Relaxed surfaces of CuTeBa2ScO3 (P4/nmm)

Miller indices refer to the conventional cell with roughly a = 4.2 Å, c = 17.0 Å. A slab's termination, or an adsorbate's site, needn't be the most stable one. Unless it was free, the lattice is the bulk crystal's, which may come from another functional.

A (001) slab (4 Ba, 2 Cu, 6 O, 2 Sc and 2 Te atoms), relaxed in r2SCAN+rVV10:
16
Lattice="4.2085 0 0 0 4.2085 0 0 0 30.4393" pbc="T T F"
O 1.052 1.052 7.91
Ba 3.156 3.156 8.14
Sc 1.052 1.052 9.831
O 3.156 1.052 10.137
O 1.052 3.156 10.137
Ba 3.156 3.156 11.869
Te 1.052 1.052 13.641
Cu 3.156 1.052 15.22
Cu 1.052 3.156 15.22
Te 3.156 3.156 16.798
Ba 1.052 1.052 18.57
O 3.156 1.052 20.302
O 1.052 3.156 20.302
Sc 3.156 3.156 20.608
Ba 1.052 1.052 22.3
O 3.156 3.156 22.529

A (102) slab (12 Ba, 6 Cu, 18 O, 6 Sc and 6 Te atoms), relaxed in r2SCAN+rVV10 with the first 22 atoms held:
48
Lattice="4.2085 0 0 0 18.9752 0 0 0 28.2869" pbc="T T F"
Ba 1.052 11.779 11.718
Sc 1.052 2.472 11.807
O 3.156 7.281 11.84
O 1.052 4.227 12.676
Sc 3.156 9.036 12.708
O 1.052 9.309 12.843
Ba 3.156 18.704 12.797
Cu 3.156 14.775 13.201
O 1.052 1.265 13.558
Ba 1.052 6.566 13.833
Te 1.052 16.184 13.898
Te 3.156 12.433 14.389
Ba 3.156 3.075 14.454
O 3.156 8.376 14.729
Cu 1.052 13.841 15.086
O 3.156 0.332 15.444
Ba 1.052 9.912 15.49
Sc 1.052 0.605 15.579
O 3.156 5.414 15.611
O 1.052 2.36 16.447
Sc 3.156 7.169 16.48
Ba 3.156 16.837 16.569
O 3.156 4.134 7.955
Sc 1.052 4.486 8.283
Ba 3.156 1.699 9
O 1.052 6.018 9.394
O 1.052 3.099 9.736
Te 1.052 18.147 9.92
Cu 3.156 16.735 10.123
Ba 1.052 8.434 10.222
Te 3.156 14.27 10.515
Ba 3.156 4.989 10.796
O 3.156 10.086 10.964
Cu 1.052 15.649 11.308
O 3.156 2.22 11.628
O 1.052 7.421 16.659
Cu 3.156 12.967 16.979
O 1.052 18.53 17.323
Ba 1.052 4.652 17.491
Te 1.052 14.346 17.772
Ba 3.156 1.207 18.065
Cu 1.052 11.882 18.164
Te 3.156 10.469 18.367
O 3.156 6.542 18.551
O 3.156 3.623 18.893
Ba 1.052 7.942 19.287
Sc 3.156 5.155 20.004
O 1.052 5.507 20.332

A (101) slab (12 Ba, 6 Cu, 18 O, 6 Sc and 6 Te atoms), relaxed in r2SCAN+rVV10:
48
Lattice="4.2085 0 0 0 17.5192 0 0 0 27.669" pbc="T T F"
Te 3.156 15.43 7.936
O 3.156 4.747 8.022
Sc 1.052 5.126 8.271
Cu 1.052 16.312 9.022
O 1.052 6.843 9.103
Ba 3.156 2.481 9.433
Ba 1.052 9.37 9.364
O 3.156 11.233 9.599
Ba 1.052 13.007 9.688
O 1.052 3.984 9.907
Cu 3.156 16.202 10.447
Ba 3.156 6.154 10.648
Te 1.052 0.257 11.134
O 3.156 8.716 11.197
Sc 3.156 10.673 11.579
O 1.052 10.897 11.637
O 3.156 3.564 11.93
Sc 1.052 3.823 12.069
Te 3.156 14.268 12.27
O 1.052 5.738 12.605
Cu 1.052 15.735 12.961
Ba 1.052 8.431 13.203
Ba 3.156 1.343 13.606
O 3.156 10.471 13.71
O 1.052 3.004 13.959
Ba 1.052 12.132 14.063
Ba 3.156 5.045 14.466
Cu 3.156 15.26 14.708
O 3.156 7.738 15.063
Te 1.052 16.726 15.399
Sc 3.156 9.652 15.6
O 1.052 9.911 15.739
O 3.156 2.578 16.032
Sc 1.052 2.803 16.09
O 1.052 4.76 16.472
Te 3.156 13.219 16.535
Ba 1.052 7.322 17.021
Cu 1.052 14.792 17.221
O 3.156 9.491 17.762
Ba 3.156 0.468 17.981
O 1.052 2.242 18.07
Ba 1.052 10.994 18.236
Ba 3.156 4.105 18.305
O 3.156 6.632 18.566
Cu 3.156 14.683 18.647
Sc 3.156 8.349 19.398
O 1.052 8.728 19.647
Te 1.052 15.564 19.733

A (203) slab (24 Ba, 12 Cu, 36 O, 12 Sc and 12 Te atoms), relaxed in r2SCAN+rVV10 with the first 46 atoms held:
96
Lattice="4.2085 0 0 0 36.2801 0 0 0 30.035" pbc="T T F"
Sc 3.156 9.818 12.165
O 1.052 10.104 12.271
O 3.156 28.244 12.271
Ba 3.156 22.943 12.548
O 1.052 5.031 12.633
Te 1.052 17.051 12.605
Ba 1.052 29.851 12.868
Ba 3.156 0.571 13.222
Ba 1.052 7.478 13.541
Te 3.156 13.371 13.484
O 3.156 25.39 13.457
O 1.052 2.178 13.818
O 3.156 20.318 13.818
Sc 1.052 20.604 13.924
Cu 1.052 14.845 14.031
Cu 3.156 32.985 14.031
Sc 3.156 27.226 14.138
O 3.156 9.372 14.244
O 1.052 27.512 14.244
Ba 3.156 4.071 14.521
O 1.052 22.439 14.606
Te 1.052 34.458 14.578
Ba 1.052 10.979 14.841
Ba 3.156 17.978 15.194
O 3.156 6.518 15.429
Ba 1.052 24.886 15.514
Te 3.156 30.779 15.457
O 3.156 1.445 15.791
O 1.052 19.586 15.791
Sc 1.052 1.731 15.897
Cu 3.156 14.112 16.004
Cu 1.052 32.253 16.004
Sc 3.156 8.354 16.111
O 1.052 8.639 16.217
O 3.156 26.779 16.217
Ba 3.156 21.479 16.494
O 1.052 3.567 16.578
Te 1.052 15.586 16.551
Ba 1.052 28.387 16.813
Ba 3.156 35.386 17.167
Te 3.156 11.907 17.43
O 3.156 23.926 17.402
Ba 1.052 6.014 17.487
O 1.052 0.713 17.764
O 3.156 18.853 17.764
Sc 1.052 19.139 17.87
O 3.156 4.443 7.964
Sc 1.052 4.82 8.255
Ba 3.156 2.123 9.242
O 1.052 6.459 9.208
Te 3.156 15.018 9.253
O 1.052 3.592 9.84
Ba 1.052 8.913 9.776
O 3.156 21.769 9.906
Sc 1.052 22.15 10.168
O 3.156 10.662 10.288
Cu 1.052 15.792 10.4
Te 1.052 36.014 10.43
Ba 3.156 5.567 10.715
Ba 1.052 12.434 10.704
Cu 3.156 34.626 10.771
O 1.052 23.816 11.093
Ba 3.156 19.411 11.176
Te 3.156 32.219 11.405
O 3.156 7.962 11.551
Ba 1.052 26.357 11.735
O 3.156 2.917 11.816
O 1.052 20.924 11.771
Cu 3.156 15.45 11.862
Sc 1.052 3.166 11.97
Cu 1.052 33.654 12.071
Cu 3.156 31.583 17.964
Sc 3.156 25.791 18.065
Cu 1.052 13.508 18.173
O 1.052 26.04 18.219
Ba 3.156 2.6 18.3
O 3.156 8.033 18.264
O 1.052 20.995 18.484
Te 1.052 33.018 18.63
O 3.156 5.141 18.942
Ba 1.052 9.546 18.859
Ba 3.156 16.524 19.331
Ba 1.052 23.39 19.32
Cu 1.052 30.611 19.264
Cu 3.156 13.166 19.635
Te 3.156 29.224 19.605
O 1.052 18.295 19.747
Sc 3.156 6.807 19.867
O 1.052 7.188 20.129
O 3.156 25.365 20.195
Ba 3.156 20.044 20.259
Te 1.052 13.94 20.782
O 3.156 22.498 20.827
Ba 1.052 26.834 20.793
Sc 3.156 24.137 21.78
O 1.052 24.514 22.071

A (001) slab (8 Ba, 4 Cu, 12 O, 4 Sc and 4 Te atoms), relaxed in r2SCAN+rVV10 with the first 18 atoms held:
32
Lattice="4.2085 0 0 0 4.2085 0 0 0 47.4455" pbc="T T F"
Cu 3.156 1.052 15.22
Cu 1.052 3.156 15.22
Te 3.156 3.156 16.792
Ba 1.052 1.052 18.562
O 3.156 1.052 20.276
O 1.052 3.156 20.276
Sc 3.156 3.156 20.581
Ba 1.052 1.052 22.296
O 3.156 3.156 22.539
O 1.052 1.052 24.906
Ba 3.156 3.156 25.149
Sc 1.052 1.052 26.864
O 3.156 1.052 27.169
O 1.052 3.156 27.169
Ba 3.156 3.156 28.883
Te 1.052 1.052 30.654
Cu 3.156 1.052 32.226
Cu 1.052 3.156 32.226
O 1.052 1.052 7.91
Ba 3.156 3.156 8.14
Sc 1.052 1.052 9.831
O 3.156 1.052 10.137
O 1.052 3.156 10.137
Ba 3.156 3.156 11.869
Te 1.052 1.052 13.641
Te 3.156 3.156 33.804
Ba 1.052 1.052 35.576
O 3.156 1.052 37.308
O 1.052 3.156 37.308
Sc 3.156 3.156 37.615
Ba 1.052 1.052 39.306
O 3.156 3.156 39.535
